Relaxed structures from a DFT study of interstitial O in amorphous InGaZnO4 of low density (5.53 g/cm³)

They can include metastable forms and reference structures, such as a clean host or a free molecule. Learned potentials proposed many of the starting structures, and made any amorphous part.

A periodic cell (24 Ga, 24 In, 97 O and 24 Zn atoms, charge -2), relaxed in HSE06:
169
Lattice="13.2654 0 0 0 13.2654 0 0 0 13.2654" pbc="T T T"
In 7.489 1.86 0.127
O 11.312 3.07 0.202
Ga 2.787 1.779 0.378
Zn 10.394 9.652 0.611
Zn 13.153 2.444 0.765
O 6.71 8.734 0.857
O 5.771 3.811 0.992
O 3.562 8.576 1
O 8.72 10.813 1.012
O 6.237 0.439 1.06
Zn 9.986 5.987 1.202
O 7.975 5.734 1.3
O 4.147 11.951 1.277
In 10.027 12.503 1.328
In 5.023 9.984 1.381
Ga 2.307 11.944 1.446
O 1.923 0.486 1.47
Zn 4.004 4.601 1.556
O 9.422 7.841 1.735
O 3.266 2.859 1.79
Ga 7.577 7.455 1.806
O 12.132 12.568 1.758
Zn 10.24 3.048 1.886
O 8.222 2.703 1.993
Ga 7.212 4.238 1.985
O 11.316 9.809 2.28
Ga 5.415 13.01 2.525
O 10.296 1.26 2.621
O 10.7 4.806 2.557
O 0.149 2.241 2.724
Zn 3.383 7.738 2.689
O 1.439 11.013 2.736
O 4.127 5.965 2.897
Zn 8.063 10.783 2.859
Zn 12.717 10.94 2.991
O 6.14 11.199 2.956
In 2.337 1.689 3.19
Ga 10.246 8.649 3.174
In 12.139 0.727 3.385
O 6.686 7.394 3.416
O 9.203 12.297 3.356
O 3.926 9.826 3.472
O 3.928 0.324 3.565
In 8.476 1.02 3.775
O 6.744 4.574 3.771
O 6.467 0.535 4.007
Ga 5.561 6.049 4.002
O 8.851 9.445 4.041
Ga 11.07 5.589 4.139
O 11.29 7.433 4.069
O 2.163 8.007 4.124
Ga 2.01 9.894 4.134
Ga 5.227 10.578 4.517
Zn 0.016 3.192 4.58
O 0.062 9.787 4.601
O 12.262 12.31 4.556
O 1.866 2.688 4.867
Zn 7.515 8.37 4.89
O 9.004 2.721 4.955
Ga 8.113 4.324 4.994
O 12.536 4.921 5.033
O 9.438 5.638 5.038
Zn 10.297 11.862 4.993
Ga 4.939 0.4 5.119
O 11.921 1.912 5.188
O 4.817 6.351 5.635
O 6.012 9.39 5.618
In 12.13 8.49 5.661
O 2.123 10.894 5.731
In 2.833 7.068 5.796
O 4.878 11.928 5.75
O 9.432 0.188 5.89
Ga 10.343 1.847 6.022
O 11.015 10.41 6.073
In 0.026 11.315 6.129
O 4.41 1.747 6.188
O 2.033 5.23 6.344
O 0.361 7.319 6.448
Ga 0.205 5.503 6.548
In 2.902 3.338 6.556
O 7.325 4.647 6.578
O 7.764 7.486 6.593
Ga 9.286 6.513 6.721
O 10.649 7.754 7.051
Zn 5.82 5.697 7.188
In 3.579 10.865 7.184
O 2.997 8.435 7.38
O 7.186 1.873 7.47
Zn 8.487 0.424 7.622
Ga 5.445 2.294 7.621
O 4.686 3.993 7.647
In 6.422 8.866 7.601
O 1.385 2.609 7.737
In 10.078 9.622 7.725
O 9.93 2.116 7.805
O 9.771 5.153 7.821
O 13.174 9.906 7.79
O 12.949 12.54 7.882
In 8.378 3.571 8.031
Zn 1.007 8.396 7.984
O 8.124 10.007 8.006
O 12.779 4.811 8.071
O 2.673 12.445 8.181
In 1.025 0.731 8.448
O 5.018 10.173 8.51
O 5.646 7.158 8.58
Ga 12.634 11.12 9.086
O 4.814 1.553 9.168
Ga 0.452 3.653 9.207
In 3.521 7.357 9.179
O 10.858 10.647 9.339
O 7.856 12.889 9.256
In 11.079 5.489 9.37
O 1.45 7.327 9.442
O 7.139 4.142 9.528
O 12.812 2.028 9.607
Zn 10.864 2.152 9.564
Zn 7.803 10.91 9.609
Zn 5.194 4.373 9.693
Zn 6.172 0.423 9.805
O 3.7 5.522 9.984
Ga 3.086 12.411 9.964
O 1.957 0.533 10.346
O 1.929 3.244 10.297
O 11.634 7.371 10.33
O 10.099 3.823 10.453
O 9.13 6.302 10.462
O 4.859 12.336 10.545
Zn 3.586 1.967 10.61
Zn 6.205 7.387 10.586
O 2.826 10.687 10.583
O 10.182 0.77 10.708
O 12.757 4.803 10.651
O 6.882 9.285 10.662
In 4.91 10.153 10.691
O 13.228 11.205 10.817
Ga 8.176 4.766 10.96
O 4.28 8.162 11.029
In 0.262 6.895 11.062
Zn 10.45 10.626 11.198
Ga 8.639 13.233 11.207
Zn 0.728 1.826 11.309
O 8.593 11.383 11.333
O 4.659 3.492 11.44
Ga 10.21 7.283 11.549
O 6.653 5.875 11.584
Ga 1.377 10.294 11.613
O 6.945 0.641 11.665
In 2.752 4.57 11.651
Zn 11.381 4.378 12.029
O 1.22 8.586 12.08
O 9.693 8.934 12.169
O 3.781 0.984 12.38
Zn 10.825 1.482 12.39
O 7.626 3.642 12.365
O 1.539 6.028 12.413
Ga 5.764 4.568 12.54
O 12.734 0.98 12.58
In 3.045 7.471 12.633
In 7.665 9.907 12.613
O 5.673 10.773 12.693
In 5.254 12.839 12.666
O 10.867 6.109 12.806
O 1.472 2.84 12.911
O 11.078 11.309 12.875
In 12.86 12.273 12.991
O 4.099 5.576 13.093
O 1.445 11.413 13.133
O 9.216 0.568 13.171

A periodic cell (24 Ga, 24 In, 96 O and 24 Zn atoms), relaxed in r2SCAN:
168
Lattice="13.2654 0 0 0 13.2654 0 0 0 13.2654" pbc="T T T"
In 7.595 1.943 0.076
Ga 2.852 1.761 0.315
O 11.328 2.95 0.317
O 6.049 3.61 0.627
Zn 10.432 9.597 0.606
Zn 13.206 2.454 0.698
O 6.715 8.676 0.831
O 3.591 8.565 0.977
O 8.757 10.746 1.002
O 6.373 0.411 1.054
O 4.203 11.963 1.248
O 7.959 5.717 1.283
Zn 9.991 5.952 1.309
In 10.038 12.465 1.332
O 1.95 0.513 1.416
In 5.061 9.979 1.356
Ga 2.361 11.969 1.427
O 3.431 2.792 1.744
Zn 3.793 4.589 1.665
O 12.166 12.566 1.717
Ga 7.587 7.436 1.822
O 9.437 7.812 1.752
Ga 7.217 4.2 1.927
O 8.259 2.691 2.005
Zn 10.27 2.993 1.971
O 11.306 9.805 2.292
Ga 5.459 13 2.485
O 10.732 4.757 2.616
O 10.301 1.191 2.651
O 0.198 2.25 2.683
Zn 3.452 7.779 2.691
O 1.467 11.02 2.696
Zn 8.072 10.72 2.841
O 4.164 5.971 2.85
Zn 12.739 10.925 2.938
O 6.165 11.156 2.941
In 2.374 1.672 3.147
Ga 10.25 8.634 3.2
O 9.195 12.229 3.348
In 12.188 0.724 3.359
O 6.684 7.367 3.43
O 3.943 9.779 3.441
O 3.93 0.276 3.537
O 6.711 4.503 3.71
In 8.481 0.964 3.776
O 6.469 0.501 3.994
Ga 5.581 6.004 3.993
O 11.29 7.399 4.087
O 2.163 7.966 4.079
O 8.829 9.4 4.061
Ga 2.017 9.867 4.089
Ga 11.064 5.561 4.194
Zn 0.054 3.227 4.513
O 0.075 9.743 4.534
Ga 5.256 10.525 4.494
O 12.262 12.279 4.504
O 1.972 2.94 4.665
O 9.024 2.691 4.941
Zn 7.497 8.338 4.91
Zn 10.303 11.817 4.942
Ga 8.096 4.266 4.95
O 9.394 5.616 5.027
Ga 4.945 0.337 5.093
O 12.514 4.893 5.135
O 11.987 1.929 5.168
O 4.796 6.235 5.62
O 5.954 9.308 5.64
In 12.146 8.466 5.661
O 2.138 10.832 5.708
O 4.911 11.871 5.732
In 2.841 7.044 5.758
O 9.487 0.165 5.867
Ga 10.39 1.839 5.99
O 10.993 10.346 6.002
O 4.426 1.718 6.137
In 0.031 11.27 6.052
In 3.021 3.383 6.393
O 0.407 7.315 6.445
O 7.273 4.545 6.535
O 2.056 5.237 6.464
Ga 0.227 5.514 6.59
O 7.706 7.393 6.602
Ga 9.262 6.468 6.708
O 10.659 7.656 7.096
In 3.644 10.737 7.13
Zn 5.864 5.697 7.169
O 3.052 8.44 7.333
O 7.182 1.77 7.497
O 1.526 2.425 7.476
Zn 8.575 0.369 7.599
Ga 5.441 2.23 7.593
O 4.713 3.957 7.642
In 6.452 8.816 7.637
In 10.109 9.582 7.7
O 13.066 9.822 7.712
O 9.952 2.104 7.788
O 9.705 5.076 7.809
O 12.996 12.456 7.797
Zn 1.091 8.481 7.889
In 8.31 3.491 8.013
O 8.148 9.972 8
O 2.808 12.365 8.136
O 12.894 4.831 8.207
In 1.204 0.538 8.311
O 5.044 10.087 8.542
O 5.663 7.076 8.622
Ga 0.555 3.345 8.781
Ga 12.643 11.081 9.031
O 4.839 1.503 9.156
In 3.547 7.391 9.174
O 7.964 12.877 9.248
O 12.948 1.778 9.324
In 11.056 5.461 9.28
O 10.87 10.612 9.334
Zn 11.028 2.021 9.457
O 1.485 7.595 9.481
O 7.072 4.076 9.576
Zn 5.067 4.353 9.606
Zn 7.897 10.907 9.592
Zn 6.293 0.45 9.742
Ga 3.275 12.419 9.914
O 3.612 5.542 10.002
O 1.702 3.28 10.195
O 2.124 0.555 10.265
O 11.133 3.763 10.413
O 11.63 7.186 10.376
O 9.139 6.113 10.486
O 5.034 12.322 10.513
Zn 3.657 1.887 10.625
Zn 6.188 7.35 10.62
O 2.942 10.709 10.561
O 10.258 0.782 10.687
O 6.953 9.178 10.666
In 5.004 10.128 10.712
O 0.023 11.212 10.739
Ga 7.96 4.787 11.042
In 0.265 7.323 11.079
O 4.307 8.13 11.068
Zn 0.738 1.768 11.162
Zn 10.474 10.601 11.188
Ga 8.715 13.239 11.216
O 8.616 11.369 11.333
O 4.496 3.511 11.375
O 7.028 0.754 11.616
In 2.522 4.545 11.576
Ga 10.166 7.154 11.611
Ga 1.479 10.431 11.581
O 6.524 5.797 11.696
O 9.745 8.857 12.146
O 8.611 3.547 12.229
Zn 10.573 4.144 12.23
O 1.242 8.763 12.207
O 1.394 6.112 12.263
O 3.876 0.943 12.361
Zn 10.89 1.444 12.389
O 12.828 0.997 12.484
Ga 5.372 4.655 12.547
In 2.994 7.496 12.627
In 7.719 9.851 12.609
In 5.399 12.845 12.647
O 5.747 10.757 12.682
O 1.562 2.871 12.847
O 10.782 5.983 12.861
O 11.13 11.236 12.854
In 12.878 12.284 12.97
O 9.269 0.515 13.136
O 1.522 11.532 13.079
O 3.853 5.514 13.189
